Relaxed structures from a DFT study of these cases:
- an O vacancy near the interface of amorphous SiO2 on amorphous InGaZnO4 (model 2)
- an O vacancy with added 2 F near the interface of amorphous SiO2 on amorphous InGaZnO4 (model 2)

They can include metastable forms and reference structures, such as a clean host or a free molecule. Learned potentials proposed many of the starting structures, and made any amorphous part.

A periodic cell (F2Ga20In20O149Si35Zn20), relaxed in r2SCAN:
246
Lattice="11 0 0 0 11 0 0 0 26.7144" pbc="T T T"
O 4.745 3.168 -0.001
In 8.412 5.796 0.093
In 0.003 9.02 0.058
Zn 9.011 1.14 0.219
O 6.978 1.454 0.163
O 3.534 9.045 0.161
Zn 10.713 3.497 0.616
O 7.223 3.968 0.552
O 6.708 6.915 0.739
O 6.812 9.495 0.898
Zn 5.902 0.18 1.017
O 9.744 10.527 0.969
Ga 2.541 10.516 1.103
Zn 2.674 7.567 1.258
O 9.731 7.782 1.269
Zn 2.329 2.543 1.741
O 3.96 6.225 1.684
O 4.219 0.049 1.795
O 9.517 2.388 1.767
O 1.43 9.176 1.81
O 0.997 4.072 2.022
O 9.072 5.319 2.079
O 1.609 0.836 2.151
In 8.5 9.206 2.248
Zn 10.717 6.532 2.323
Zn 10.553 0.719 2.425
In 7.883 3.431 2.569
In 5.718 6.653 2.583
O 1.489 6.833 2.929
O 3.501 3.311 2.99
In 2.83 5.24 3.18
O 6.578 1.986 3.319
O 7.461 7.635 3.445
Ga 4.542 10.251 3.462
O 8.93 10.801 3.509
O 6.739 5.067 3.643
Ga 1.607 8.591 3.63
O 3.515 8.742 3.683
O 6.346 10.175 3.733
In 0.056 3.611 3.814
Ga 8.488 5.982 3.813
Zn 4.808 2.381 4.017
Zn 1.902 0.827 4.249
O 0.143 1.633 4.226
Ga 7.348 0.65 4.372
O 9.121 4.071 4.36
O 4.418 6.256 4.419
O 10.068 6.752 4.369
O 3.839 0.617 4.479
O 0.896 10.017 4.61
Zn 10.066 0.104 5.127
O 1.54 4.659 5.054
Zn 6.856 8.671 5.1
Ga 5.716 5.156 5.324
Ga 3.696 7.716 5.443
O 1.775 7.791 5.526
O 8.591 1.345 5.586
O 4.563 3.64 5.592
O 4.995 9.024 5.937
Ga 2.751 3.612 6.095
In 0.229 6.369 6.072
O 6.611 6.759 6.133
O 8.284 9.57 6.068
O 6.128 0.969 6.213
O 2.349 1.795 6.254
In 8.962 3.258 6.348
O 7.006 4.255 6.421
In 4.264 0.079 6.506
Ga 1.065 9.5 6.456
O 10.954 10.988 6.915
O 9.508 5.356 6.997
O 3.935 6.704 7.048
Zn 7.82 0.388 7.229
Zn 6.09 2.697 7.231
O 10.87 3.061 7.222
Ga 7.702 5.827 7.336
O 2.662 9.884 7.263
Ga 0.847 1.521 7.362
O 10.856 8.333 7.425
Zn 5.524 7.778 7.485
Ga 9.042 8.839 7.534
O 2.77 4.117 7.852
O 7.987 2.258 8.046
O 1.04 6.131 8.163
Ga 2.926 5.932 8.343
O 8.221 7.413 8.358
Zn 10.899 4.55 8.476
O 4.349 0.645 8.582
O 8.386 10.149 8.732
Zn 3.295 2.52 8.844
O 5.378 3.072 8.988
O 5.397 8.823 9.013
O 1.579 1.55 9.051
O 7.074 5.34 9.088
Ga 0.621 7.823 9.236
In 3.482 9.739 9.183
O 2.538 7.781 9.608
Ga 8.564 2.726 9.704
O 9.477 4.383 9.814
O 4.029 5.708 9.85
Ga 8.695 6.15 9.845
Ga 5.561 4.66 9.902
Zn 9.879 10.605 9.948
O 0.536 9.6 9.996
O 9.912 1.537 10.082
In 7.093 9.015 10.164
O 10.303 7.087 10.275
In 5.232 1.347 10.402
Ga 0.61 2.087 10.496
O 3.637 2.682 10.813
O 7.342 2.105 11.011
O 0.938 3.843 11.025
Ga 3.57 7.114 11.145
O 7.833 7.225 11.118
O 3.455 10.659 11.071
O 6.106 10.621 11.288
O 8.783 9.775 11.461
Ga 2.707 3.978 11.647
O 5.774 4.73 11.774
O 5.211 7.852 11.777
In 1.521 10.151 11.774
O 0.776 1.1 12.017
Zn 10.525 4.631 12.211
F 8.444 4.677 12.185
O 2.897 5.751 12.28
In 9.638 7.942 12.253
In 7.705 0.391 12.398
O 2.706 8.39 12.397
Zn 6.931 3.389 12.498
In 6.582 6.466 12.616
In 4.496 9.674 12.636
O 10.791 6.354 12.949
Zn 1.467 7.108 13.267
O 0.251 9.12 13.299
O 2.746 3.398 13.4
O 6.36 1.872 13.492
In 1.252 1.929 13.841
O 10.479 3.267 13.802
O 8.148 7.289 13.792
O 2.114 10.846 13.904
O 8.502 0.009 14.178
O 5.511 10.532 14.162
In 3.51 5.074 14.272
O 5.321 6.208 14.381
F 8.223 4.346 14.627
Si 0.962 9.922 14.559
Si 5.655 1.039 14.72
O 4.192 1.61 15.149
Si 9.59 3.622 15.099
O 2.235 6.498 15.111
O 10.884 10.912 15.257
Si 8.225 7.662 15.372
Si 9.318 10.457 15.411
O 9.302 8.841 15.526
O 4.11 8.23 15.633
O 1.712 2.514 15.718
Si 5.364 7.21 15.697
O 1.527 8.924 15.685
O 6.701 8.078 15.774
O 9.007 2.346 15.869
Si 2.592 7.786 16.046
O 6.544 1.25 16.063
Si 3.235 2.438 16.135
O 3.987 3.983 16.173
O 10.308 4.61 16.164
O 8.615 6.522 16.427
Si 7.995 1.427 16.739
O 8.735 -0.001 16.824
O 5.175 6.206 16.952
Si 9.543 5.519 17.274
Si 4.806 4.713 17.429
O 2.57 7.557 17.631
O 3.229 1.931 17.658
O 6.124 3.905 17.812
O 7.85 2.05 18.219
O 8.613 4.596 18.207
O 10.544 6.32 18.249
O 0.787 0.802 18.421
Si 7.474 3.555 18.65
O 3.802 4.761 18.668
Si 2.075 1.783 18.779
Si 2.641 7.936 19.201
O 1.467 3.206 19.256
O 9.935 9.771 19.314
O 3.059 9.47 19.475
Si 10.907 0.066 19.588
Si 10.922 6.599 19.806
O 1.217 7.554 19.841
O 2.948 1.099 19.963
O 3.738 7.037 19.951
Si 3.893 5.452 20.137
O 7.295 3.639 20.24
O 9.972 1.156 20.365
O 0.198 5.163 20.528
Si 2.617 10.626 20.532
O 9.783 7.463 20.579
O 1.021 10.533 20.647
Si 1.336 4.006 20.662
Si 9.356 9.022 20.675
O 5.342 5.278 20.756
O 2.732 4.759 21.014
O 7.758 9.085 21.006
Si 6.485 4.379 21.426
Si 9.433 0.637 21.816
O 1.067 2.885 21.797
O 7.81 0.577 21.925
O 9.877 10.034 21.889
O 3.244 10.515 21.984
O 5.755 3.244 22.299
O 7.4 5.372 22.272
O 5.692 9.906 22.349
Si 7.282 10.05 22.254
O 10.074 1.587 22.946
Si 4.424 10.605 23.055
Si 0.517 2.295 23.191
O 9.669 5.001 23.416
O 8.776 7.399 23.361
O 4.878 1.085 23.494
Si 8.286 5.854 23.53
Si 5.261 2.63 23.681
O 7.883 9.76 23.74
O 1.408 1.221 24.038
O 3.902 3.353 24.238
O 0.536 3.502 24.249
O 0.968 6.024 24.302
Si 8.882 8.651 24.386
O 3.866 9.873 24.368
Si 10.815 4.905 24.521
O 6.436 2.86 24.783
O 3.253 7.313 24.847
O 10.337 9.115 24.827
O 7.581 5.611 24.933
Si 2.069 6.371 25.433
O 5.6 8.341 25.448
Si 4.011 8.645 25.391
Si 1.201 1.257 25.663
Si 3.438 3.516 25.773
O 8.17 8.175 25.794
O 2.732 4.95 25.98
O 10.255 4.912 26.063
O 10.774 1.821 26.18
O 2.361 2.349 26.296
O 1.533 10.795 26.26
Si 6.354 2.917 26.404
Si 6.748 8.261 26.549
O 1.31 7.156 26.62

A periodic cell (F2Ga20In20O149Si35Zn20), relaxed in r2SCAN:
246
Lattice="11 0 0 0 11 0 0 0 26.7144" pbc="T T T"
In 8.392 5.768 0.074
In 10.993 9.034 0.071
Zn 9.022 1.16 0.236
O 6.983 1.44 0.166
O 3.532 9.044 0.174
O 7.246 3.941 0.533
Zn 10.731 3.513 0.614
O 6.701 6.89 0.734
O 6.81 9.473 0.898
Zn 5.899 0.156 0.993
O 9.743 10.549 0.991
Ga 2.545 10.516 1.117
Zn 2.66 7.56 1.252
O 9.736 7.819 1.305
Zn 2.357 2.542 1.727
O 3.955 6.228 1.682
O 4.228 0.052 1.8
O 9.544 2.41 1.789
O 1.43 9.177 1.817
O 1.025 4.073 2.013
O 9.079 5.328 2.081
O 1.624 0.845 2.167
Zn 10.708 6.554 2.341
In 8.493 9.237 2.268
Zn 10.566 0.726 2.448
In 7.898 3.438 2.582
In 5.717 6.655 2.581
O 1.485 6.831 2.94
O 3.524 3.315 2.98
In 2.833 5.237 3.179
O 6.608 2.007 3.368
O 7.465 7.641 3.441
Ga 4.564 10.254 3.466
O 8.944 10.827 3.539
O 6.754 5.069 3.629
Ga 1.613 8.592 3.636
O 3.523 8.749 3.68
O 6.372 10.197 3.728
In 0.062 3.61 3.79
Ga 8.492 5.991 3.82
Zn 4.821 2.388 4.015
Zn 1.919 0.837 4.269
O 0.16 1.642 4.253
Ga 7.368 0.668 4.424
O 9.15 4.077 4.396
O 4.438 6.252 4.405
O 10.064 6.746 4.415
O 3.862 0.622 4.489
O 0.909 10.02 4.62
O 1.545 4.644 5.072
Zn 6.889 8.688 5.09
Zn 10.089 0.102 5.156
Ga 5.738 5.146 5.314
Ga 3.712 7.716 5.426
O 1.789 7.783 5.531
O 8.633 1.35 5.649
O 4.58 3.642 5.597
O 5.023 9.021 5.907
Ga 2.773 3.617 6.122
In 0.253 6.339 6.098
O 6.656 6.744 6.109
O 8.317 9.57 6.068
O 6.178 0.96 6.223
O 2.36 1.804 6.267
In 9.034 3.255 6.404
O 7.055 4.241 6.383
In 4.306 0.07 6.503
Ga 1.085 9.489 6.46
O 10.995 10.986 6.944
O 3.972 6.687 7.011
O 9.564 5.324 7.112
Zn 6.137 2.704 7.212
O 2.694 9.877 7.246
Zn 7.861 0.413 7.286
Ga 7.751 5.815 7.303
Ga 0.904 1.503 7.415
O 10.881 3.026 7.414
Zn 5.564 7.766 7.445
O 10.864 8.322 7.425
Ga 9.047 8.847 7.551
O 2.795 4.12 7.881
O 8.037 2.297 8.124
O 1.063 6.104 8.169
Ga 2.97 5.951 8.336
O 8.208 7.422 8.364
O 4.373 0.641 8.565
Zn 10.967 4.529 8.639
O 8.388 10.15 8.75
Zn 3.345 2.557 8.913
O 5.388 3.077 8.941
O 5.452 8.855 8.933
O 7.222 5.24 9.029
O 1.665 1.496 9.102
Ga 0.648 7.812 9.208
In 3.529 9.709 9.155
O 2.569 7.74 9.533
Ga 8.557 2.732 9.816
O 4.176 5.754 9.777
Ga 8.711 6.174 9.828
Ga 5.665 4.655 9.851
O 0.533 9.584 9.984
Zn 9.863 10.573 9.971
O 9.903 1.517 10.21
O 9.503 4.388 10.168
O 10.338 7.06 10.249
In 7.05 8.954 10.228
In 5.288 1.285 10.357
Ga 0.644 2.007 10.518
O 3.85 2.738 10.915
O 1.067 3.802 10.864
O 3.481 10.612 11.033
O 7.274 2.156 11.06
Ga 3.641 7.075 11.088
O 7.885 7.144 11.18
O 6.121 10.592 11.293
O 8.772 9.733 11.467
O 6.133 4.823 11.646
O 5.266 7.924 11.643
Ga 2.742 3.902 11.722
In 1.556 10.092 11.734
Zn 10.645 4.68 11.931
O 0.9 1.08 12.066
In 7.722 0.435 12.326
O 3.051 5.678 12.25
In 9.658 7.937 12.266
O 2.701 8.267 12.277
Zn 6.246 3.254 12.636
In 6.536 6.578 12.705
In 4.413 9.64 12.686
O 10.8 6.292 12.888
Zn 1.516 7.009 13.24
O 0.292 9.041 13.288
O 6.149 1.577 13.421
O 2.574 3.45 13.484
O 10.403 3.381 13.644
O 8.077 7.601 13.809
O 2.377 10.53 13.788
O 8.895 0.571 13.912
In 1.066 2 13.887
F 8.384 4.879 13.894
F 5.527 4.183 14.233
In 3.637 5.082 14.3
O 5.144 6.747 14.269
O 5.436 10.317 14.303
Si 1.109 9.835 14.488
Si 5.548 0.859 14.765
Si 9.391 3.947 14.768
O 0.135 0.036 15.016
O 2.311 6.549 15.092
O 4.145 1.534 15.235
Si 9.506 10.876 15.192
O 8.338 2.931 15.435
Si 8.18 8.021 15.376
O 9.093 9.34 15.421
Si 5.283 7.417 15.747
O 1.615 2.363 15.77
O 1.409 8.891 15.753
O 4.021 8.403 15.942
O 6.57 1.072 16.019
O 10.09 4.76 15.984
O 6.672 8.185 15.96
Si 2.524 7.792 16.137
Si 3.146 2.383 16.169
O 3.76 3.968 16.231
O 8.885 6.968 16.352
O 9.134 0.672 16.542
Si 7.948 1.761 16.497
O 5.082 6.17 16.785
Si 9.472 5.716 17.156
Si 4.638 4.748 17.397
O 3.174 1.894 17.7
O 2.397 7.467 17.704
O 5.92 3.907 17.824
O 7.902 2.342 18.001
O 8.302 4.965 17.975
O 10.548 6.225 18.243
O 0.735 0.778 18.45
Si 7.373 3.768 18.522
O 3.679 4.887 18.663
Si 2.02 1.758 18.813
O 1.415 3.19 19.268
Si 2.528 7.917 19.254
O 9.868 9.758 19.308
O 2.936 9.463 19.472
Si 10.839 0.052 19.604
Si 10.844 6.552 19.809
O 1.116 7.532 19.923
O 2.88 1.083 20.015
O 3.649 7.073 20.039
O 7.307 3.793 20.13
Si 3.814 5.481 20.165
O 9.892 1.133 20.379
O 9.664 7.42 20.521
O 0.118 5.126 20.552
Si 2.536 10.605 20.562
Si 1.276 3.987 20.673
Si 9.28 8.99 20.66
O 0.939 10.533 20.69
O 5.269 5.274 20.763
O 2.666 4.751 21.032
O 7.685 9.067 21.003
Si 6.482 4.426 21.376
Si 9.382 0.601 21.834
O 1.014 2.853 21.798
O 9.806 9.988 21.887
O 7.761 0.552 21.956
O 3.183 10.453 22.004
O 7.383 5.427 22.233
O 5.835 3.245 22.263
Si 7.231 10.022 22.267
O 5.642 9.882 22.359
O 10.046 1.536 22.967
Si 4.383 10.608 23.049
Si 0.48 2.266 23.196
O 4.838 1.11 23.405
O 9.645 4.984 23.404
O 8.804 7.392 23.367
Si 8.272 5.857 23.51
Si 5.286 2.634 23.631
O 7.833 9.72 23.751
O 1.394 1.21 24.042
O 3.941 3.38 24.204
O 0.504 3.486 24.242
O 0.951 6.016 24.292
Si 8.871 8.646 24.393
O 3.874 9.921 24.409
Si 10.796 4.896 24.507
O 6.447 2.81 24.761
O 3.224 7.347 24.83
O 10.309 9.15 24.845
O 7.556 5.602 24.906
Si 2.057 6.379 25.415
Si 4.003 8.66 25.397
O 5.587 8.328 25.455
Si 1.211 1.263 25.668
Si 3.459 3.529 25.738
O 8.168 8.14 25.799
O 2.745 4.962 25.944
O 10.239 4.91 26.052
O 10.79 1.832 26.199
O 2.383 2.36 26.27
O 1.538 10.804 26.275
Si 6.365 2.899 26.382
Si 6.743 8.24 26.549
O 1.298 7.154 26.613
O 4.761 3.18 26.686

A periodic cell (F2Ga20In20O149Si35Zn20), relaxed in r2SCAN:
246
Lattice="11 0 0 0 11 0 0 0 26.7144" pbc="T T T"
In 8.434 5.871 0.139
In 10.998 9.029 0.051
O 3.503 9.059 0.134
Zn 9.021 1.156 0.222
O 6.996 1.505 0.181
Zn 10.711 3.519 0.601
O 7.213 4.025 0.586
O 6.686 6.968 0.746
O 6.781 9.543 0.91
O 9.74 10.533 0.972
Zn 5.912 0.254 1.06
Ga 2.531 10.524 1.09
Zn 2.664 7.571 1.241
O 9.706 7.771 1.246
Zn 2.331 2.54 1.72
O 3.944 6.23 1.688
O 4.212 0.049 1.791
O 9.53 2.412 1.782
O 1.426 9.177 1.804
O 1.005 4.069 2.005
O 1.607 0.839 2.148
O 9.081 5.328 2.106
In 8.473 9.209 2.235
Zn 10.551 0.712 2.423
Zn 10.694 6.559 2.356
In 7.87 3.43 2.573
In 5.701 6.654 2.587
O 1.473 6.835 2.923
O 3.499 3.306 2.975
In 2.804 5.23 3.167
O 6.564 1.96 3.29
O 7.452 7.629 3.441
Ga 4.529 10.235 3.447
O 8.906 10.794 3.502
O 6.724 5.061 3.638
Ga 1.619 8.582 3.63
O 3.52 8.721 3.691
O 6.328 10.16 3.749
In 0.021 3.59 3.768
Ga 8.473 5.981 3.833
Zn 4.792 2.356 4
O 0.123 1.619 4.217
Zn 1.89 0.823 4.259
Ga 7.328 0.642 4.382
O 9.107 4.074 4.372
O 4.391 6.229 4.438
O 10.047 6.758 4.399
O 3.833 0.594 4.485
O 0.898 9.998 4.609
O 1.506 4.643 5.029
Zn 10.045 0.078 5.111
Zn 6.853 8.658 5.101
Ga 5.702 5.123 5.315
Ga 3.683 7.675 5.48
O 1.774 7.759 5.535
O 8.591 1.351 5.573
O 4.552 3.607 5.574
Ga 2.728 3.595 6.05
O 4.993 8.975 5.956
In 0.218 6.34 6.091
O 6.603 6.745 6.106
O 8.287 9.565 6.058
O 6.139 0.944 6.191
O 2.29 1.789 6.214
In 8.959 3.259 6.356
O 6.995 4.241 6.419
In 4.291 0.01 6.489
Ga 1.059 9.484 6.455
O 10.928 10.967 6.895
O 9.485 5.357 7.04
O 3.927 6.669 7.113
Zn 7.839 0.388 7.22
Zn 6.095 2.667 7.221
Ga 0.794 1.52 7.337
O 10.835 3.076 7.284
Ga 7.68 5.831 7.321
O 2.661 9.846 7.256
O 10.858 8.31 7.422
Zn 5.536 7.733 7.503
Ga 9.057 8.849 7.527
O 2.769 4.076 7.808
O 8.002 2.245 8.046
O 1.011 6.095 8.195
Ga 2.887 5.864 8.37
O 8.198 7.445 8.353
O 4.358 0.603 8.543
Zn 10.824 4.552 8.576
Zn 3.281 2.422 8.712
O 8.406 10.164 8.721
O 1.543 1.491 9.005
O 5.416 3.042 8.977
O 6.956 5.456 9.045
O 5.396 8.789 9.021
Ga 0.607 7.803 9.246
In 3.48 9.702 9.176
O 2.54 7.735 9.638
Ga 8.554 2.686 9.72
Ga 8.637 6.182 9.836
O 9.345 4.401 9.894
Ga 5.539 4.634 9.872
Zn 9.9 10.622 9.939
O 3.833 5.484 9.989
O 0.546 9.589 9.968
O 9.937 1.553 10.131
In 7.108 9.007 10.139
O 10.258 7.1 10.265
In 5.175 1.325 10.408
Ga 0.668 2.119 10.478
O 3.527 2.597 10.641
O 7.323 2.073 10.999
O 0.938 3.89 11.013
O 3.459 10.632 11.058
Ga 3.472 7.116 11.226
O 7.8 7.197 11.159
O 6.09 10.585 11.27
Ga 2.811 4.106 11.407
O 8.774 9.763 11.431
O 5.835 4.729 11.713
O 5.145 7.798 11.786
In 1.503 10.168 11.753
O 0.89 1.142 11.988
O 2.765 5.792 12.347
In 9.609 7.941 12.262
In 7.691 0.381 12.356
Zn 10.572 4.578 12.422
O 2.654 8.437 12.448
Zn 6.89 3.345 12.496
In 4.494 9.644 12.632
F 8.436 4.529 12.723
In 6.533 6.453 12.665
O 10.762 6.377 12.976
O 3.166 3.332 13.059
Zn 1.44 7.118 13.342
O 0.183 9.209 13.25
O 6.235 1.816 13.391
In 1.647 2.024 13.709
O 8.103 7.343 13.827
O 10.769 3.209 13.932
O 2.075 10.911 13.958
O 8.491 0.127 14.149
O 5.492 10.489 14.177
In 3.37 4.944 14.308
O 5.227 6.171 14.388
Si 0.894 9.965 14.538
Si 5.59 1.022 14.662
O 4.101 1.552 15.085
O 2.21 6.46 15.17
O 10.833 10.892 15.297
O 2.176 3.316 15.377
Si 8.143 7.707 15.414
Si 9.251 10.57 15.42
Si 10.207 3.316 15.454
O 4.02 8.287 15.541
O 1.431 8.874 15.588
O 9.102 8.971 15.64
O 8.654 2.832 15.657
Si 5.241 7.229 15.655
O 6.602 8.047 15.792
O 6.45 1.362 15.998
Si 2.535 7.806 16.033
Si 3.414 2.599 16.097
O 10.427 4.778 16.108
O 4.48 3.862 16.252
F 0.015 2.302 16.368
O 8.598 6.542 16.434
Si 7.902 1.714 16.606
O 8.747 0.349 16.743
O 4.938 6.335 16.964
Si 9.65 5.625 17.247
O 2.945 1.89 17.434
Si 4.952 4.822 17.488
O 2.514 7.703 17.633
O 6.415 4.469 17.963
O 7.755 2.269 18.118
O 10.62 6.511 18.192
O 8.94 4.622 18.293
O 0.696 0.744 18.399
Si 1.95 1.765 18.685
Si 7.653 3.76 18.708
O 3.885 4.627 18.667
O 1.379 3.188 19.198
Si 2.66 7.949 19.222
O 9.897 9.748 19.331
Si 10.865 0.04 19.601
O 3.126 9.451 19.59
O 2.921 1.106 19.805
Si 10.943 6.651 19.785
O 3.754 6.958 19.854
O 1.254 7.577 19.913
Si 3.89 5.38 20.113
O 7.446 3.754 20.302
O 9.934 1.145 20.363
O 0.173 5.179 20.448
Si 2.62 10.686 20.516
Si 1.278 3.996 20.603
O 9.784 7.459 20.593
O 1.023 10.554 20.642
Si 9.328 9.007 20.699
O 5.308 5.211 20.804
O 2.689 4.72 20.955
O 7.731 9.063 21.029
Si 6.514 4.393 21.463
Si 9.395 0.636 21.814
O 1 2.892 21.757
O 7.773 0.573 21.9
O 9.855 10.036 21.896
O 3.255 10.76 21.972
Si 7.24 10.053 22.25
O 5.846 3.185 22.299
O 5.647 9.913 22.328
O 7.319 5.441 22.354
O 10.032 1.592 22.943
Si 4.418 10.657 23.06
Si 0.475 2.307 23.166
O 9.63 5.04 23.423
O 8.763 7.446 23.384
O 4.969 1.072 23.604
Si 8.26 5.908 23.574
Si 5.326 2.635 23.701
O 7.843 9.797 23.741
O 1.378 1.243 24.015
O 3.949 3.362 24.218
O 0.496 3.518 24.219
O 0.954 6.034 24.287
O 3.801 9.862 24.31
Si 8.855 8.707 24.398
Si 10.79 4.925 24.513
O 6.485 2.929 24.804
O 3.251 7.313 24.832
O 10.313 9.174 24.832
O 7.587 5.681 24.994
Si 2.062 6.375 25.413
O 5.58 8.397 25.439
Si 3.985 8.664 25.364
Si 1.194 1.274 25.642
Si 3.452 3.524 25.747
O 8.147 8.251 25.811
O 2.731 4.952 25.948
O 10.248 4.933 26.061
O 10.773 1.841 26.178
O 1.522 10.814 26.248
O 2.37 2.357 26.263
Si 6.37 2.969 26.421
O 1.304 7.162 26.602
Si 6.716 8.314 26.553
O 4.75 3.187 26.705

A periodic cell (F2Ga20In20O149Si35Zn20), relaxed in r2SCAN:
246
Lattice="11 0 0 0 11 0 0 0 26.7144" pbc="T T T"
O 4.757 3.192 0.003
In 8.396 5.777 0.064
In 0.001 9.059 0.068
Zn 9.027 1.185 0.24
O 6.988 1.46 0.191
O 3.545 9.071 0.174
O 7.244 3.964 0.547
Zn 10.744 3.533 0.616
O 6.708 6.905 0.729
O 6.834 9.491 0.894
Zn 5.908 0.161 1.001
O 9.755 10.577 0.991
Ga 2.553 10.542 1.116
Zn 2.674 7.593 1.26
O 9.751 7.853 1.313
Zn 2.361 2.567 1.742
O 3.968 6.258 1.687
O 4.235 0.075 1.804
O 9.553 2.438 1.79
O 1.441 9.204 1.819
O 1.033 4.102 2.016
O 9.089 5.358 2.078
O 1.633 0.867 2.171
Zn 10.723 6.578 2.333
In 8.51 9.268 2.273
Zn 10.578 0.757 2.448
In 7.913 3.469 2.591
In 5.732 6.684 2.581
O 1.496 6.86 2.944
O 3.518 3.339 3.006
In 2.845 5.269 3.182
O 6.622 2.046 3.38
O 7.477 7.673 3.44
Ga 4.574 10.281 3.472
O 8.955 10.865 3.539
O 6.77 5.104 3.635
Ga 1.621 8.622 3.638
O 3.532 8.776 3.682
O 6.385 10.231 3.724
In 0.077 3.644 3.799
Ga 8.509 6.026 3.818
Zn 4.834 2.417 4.022
Zn 1.933 0.871 4.274
O 0.171 1.676 4.251
Ga 7.382 0.702 4.429
O 9.165 4.116 4.403
O 4.45 6.281 4.411
O 10.078 6.779 4.42
O 3.879 0.65 4.497
O 0.921 10.053 4.621
O 1.557 4.684 5.077
Zn 6.903 8.72 5.088
Zn 10.1 0.137 5.155
Ga 5.756 5.184 5.318
Ga 3.721 7.747 5.426
O 1.799 7.816 5.535
O 4.603 3.674 5.606
O 8.65 1.396 5.651
O 5.035 9.054 5.899
Ga 2.789 3.652 6.112
In 0.263 6.374 6.109
O 6.665 6.79 6.117
O 8.339 9.603 6.054
O 6.197 0.993 6.226
O 2.363 1.844 6.244
In 9.047 3.305 6.413
O 7.069 4.289 6.393
In 4.332 0.092 6.508
Ga 1.1 9.527 6.46
O 0.007 0.025 6.941
O 3.982 6.728 7.02
O 9.572 5.38 7.134
Zn 6.147 2.745 7.209
O 2.709 9.911 7.246
Zn 7.885 0.465 7.287
Ga 7.759 5.868 7.313
Ga 0.911 1.552 7.395
O 10.896 3.081 7.421
Zn 5.565 7.814 7.45
O 10.882 8.36 7.43
Ga 9.068 8.887 7.538
O 2.814 4.149 7.872
O 8.041 2.348 8.122
O 1.085 6.146 8.186
Ga 2.985 5.972 8.336
O 8.207 7.487 8.383
O 4.388 0.684 8.568
Zn 10.995 4.566 8.681
O 8.423 10.201 8.733
Zn 3.369 2.587 8.901
O 5.457 8.921 8.927
O 5.418 3.106 8.953
O 7.225 5.298 9.035
O 1.687 1.531 9.073
Ga 0.666 7.855 9.219
In 3.52 9.766 9.165
O 2.588 7.79 9.56
Ga 8.567 2.771 9.813
Ga 5.673 4.694 9.849
O 4.166 5.769 9.789
Ga 8.727 6.206 9.842
O 0.59 9.629 9.986
Zn 9.915 10.609 9.95
O 9.92 1.556 10.154
O 9.501 4.423 10.19
O 10.341 7.116 10.246
In 7.106 8.984 10.168
In 5.298 1.321 10.373
Ga 0.655 2.057 10.471
O 1.068 3.857 10.822
O 3.845 2.776 10.904
O 3.5 10.684 11.047
O 7.311 2.167 11.077
Ga 3.627 7.121 11.092
O 7.891 7.186 11.187
O 6.158 10.604 11.271
O 8.818 9.772 11.438
O 6.154 4.839 11.641
O 5.281 7.917 11.6
Ga 2.743 3.967 11.689
In 1.575 10.149 11.773
O 0.857 1.117 12.004
Zn 10.659 4.65 12
O 3.02 5.745 12.243
In 7.763 0.451 12.32
In 9.653 7.956 12.278
O 2.739 8.367 12.331
In 4.53 9.655 12.592
Zn 6.26 3.284 12.651
In 6.531 6.588 12.701
O 10.809 6.309 12.88
Zn 1.504 7.084 13.247
O 0.279 9.057 13.292
O 6.144 1.594 13.396
O 2.577 3.503 13.448
O 10.45 3.292 13.64
O 8.096 7.506 13.838
In 1.203 1.929 13.861
O 2.139 10.786 13.867
F 8.373 4.673 13.999
O 8.456 0.045 14.126
F 5.515 4.242 14.218
O 5.113 6.801 14.246
In 3.613 5.13 14.299
O 5.298 10.367 14.304
Si 0.963 9.912 14.534
Si 5.486 0.906 14.734
Si 9.468 3.795 14.822
O 10.89 0 15.088
O 2.29 6.606 15.078
O 4.086 1.624 15.157
Si 8.156 7.842 15.432
Si 9.326 10.6 15.361
O 8.549 2.677 15.527
O 9.245 9.008 15.639
Si 5.251 7.477 15.724
O 1.395 8.957 15.749
O 1.596 2.439 15.761
O 6.652 8.23 15.919
O 3.997 8.467 15.929
O 6.442 1.146 16.025
O 10.156 4.676 15.999
Si 2.504 7.851 16.119
Si 3.129 2.443 16.158
O 3.768 4.017 16.238
O 8.581 6.634 16.391
Si 7.881 1.611 16.57
O 8.872 0.35 16.71
O 5.035 6.241 16.771
Si 9.492 5.58 17.188
Si 4.698 4.789 17.374
O 3.177 1.908 17.672
O 6.059 4.022 17.683
O 2.378 7.498 17.681
O 7.789 2.202 18.066
O 8.549 4.71 18.155
O 10.543 6.31 18.175
O 0.734 0.803 18.438
Si 7.386 3.679 18.549
O 3.813 4.84 18.7
Si 2.027 1.777 18.793
O 1.428 3.212 19.245
Si 2.522 7.939 19.229
O 9.879 9.78 19.303
O 2.933 9.483 19.459
Si 10.843 0.077 19.597
Si 10.835 6.583 19.759
O 1.116 7.55 19.906
O 2.89 1.103 19.992
O 3.656 7.088 19.983
O 7.16 3.735 20.135
Si 3.832 5.506 20.176
O 9.894 1.155 20.376
O 0.098 5.144 20.482
O 9.66 7.441 20.491
Si 2.543 10.63 20.547
Si 1.264 4.018 20.642
Si 9.284 9.012 20.648
O 0.946 10.567 20.683
O 5.242 5.347 20.887
O 2.642 4.798 21.003
O 7.69 9.092 21
Si 6.444 4.426 21.408
Si 9.394 0.619 21.833
O 1.007 2.896 21.784
O 9.816 10.005 21.879
O 7.774 0.572 21.968
O 3.197 10.482 21.986
O 7.431 5.384 22.219
O 5.8 3.252 22.3
Si 7.242 10.041 22.269
O 5.652 9.907 22.365
O 10.064 1.555 22.962
Si 4.382 10.617 23.049
Si 0.496 2.293 23.187
O 4.826 1.113 23.448
O 9.681 5.002 23.399
O 8.803 7.396 23.352
Si 8.295 5.851 23.498
Si 5.268 2.638 23.667
O 7.846 9.727 23.751
O 1.406 1.234 24.038
O 3.927 3.391 24.236
O 0.53 3.504 24.245
O 0.975 6.033 24.305
Si 8.881 8.645 24.384
O 3.855 9.906 24.389
Si 10.82 4.914 24.512
O 6.436 2.818 24.788
O 10.321 9.146 24.838
O 7.574 5.594 24.893
O 3.253 7.34 24.858
Si 2.071 6.391 25.438
Si 4.015 8.67 25.401
O 5.604 8.364 25.455
Si 1.212 1.282 25.664
Si 3.455 3.542 25.769
O 8.182 8.135 25.792
O 2.74 4.972 25.984
O 10.253 4.928 26.053
O 10.79 1.852 26.193
O 2.38 2.37 26.289
O 1.538 10.823 26.274
Si 6.362 2.914 26.408
Si 6.76 8.257 26.547
O 1.307 7.178 26.625
